Relaxed structures: Fm-3m RbBr(100) on Fm-3m BaSe(100)

1 cell of RbBr(100) on 1 of BaSe(100), with [01-1] along [011]; the film is strained by −3.6% and −3.6% in the plane and +0.4% along its normal. The learned potential PET-MAD placed the film on the substrate, for up to three pairs of terminations. DFT then relaxed up to 6 Å on each side of the interface, with the rest of the substrate held and the rest of the film rigid, and the same atoms of each slab alone.

The interface (6 Ba, 6 Br, 6 Rb and 6 Se atoms), relaxed in r2SCAN+rVV10:
24
Lattice="4.6734 0 0 0 4.6734 0 0 0 50.4" pbc="T T F"
Se 0.002 0.005 6.643
Ba 2.339 2.341 6.665
Ba 0.003 0.005 9.895
Se 2.338 2.343 9.9
Se 0 0 13.215
Ba 2.337 2.337 13.215
Ba 0 0 16.52
Se 2.337 2.337 16.52
Ba 2.336 2.324 19.832
Se 4.673 4.66 19.828
Se 2.336 2.312 23.111
Ba 4.672 4.649 23.113
Rb 2.336 2.286 26.529
Br 4.672 4.623 26.499
Br 2.324 2.248 29.975
Rb 4.661 4.585 29.97
Rb 2.316 2.204 33.416
Br 4.653 4.541 33.416
Br 2.316 2.204 36.858
Rb 4.653 4.541 36.858
Rb 2.324 2.212 40.313
Br 4.66 4.55 40.309
Br 2.314 2.211 43.746
Rb 4.652 4.546 43.748

The strained slab of Fm-3m RbBr(100) alone (6 Br and 6 Rb atoms), relaxed in r2SCAN+rVV10:
12
Lattice="4.6734 0 0 0 4.6734 0 0 0 30.24" pbc="T T F"
Rb 2.325 2.233 6.512
Br 4.662 4.569 6.512
Br 2.328 2.216 9.949
Rb 4.663 4.548 9.946
Rb 2.309 2.164 13.395
Br 4.646 4.501 13.395
Br 2.309 2.164 16.838
Rb 4.646 4.501 16.838
Rb 2.317 2.172 20.293
Br 4.653 4.51 20.289
Br 2.307 2.171 23.726
Rb 4.645 4.505 23.728
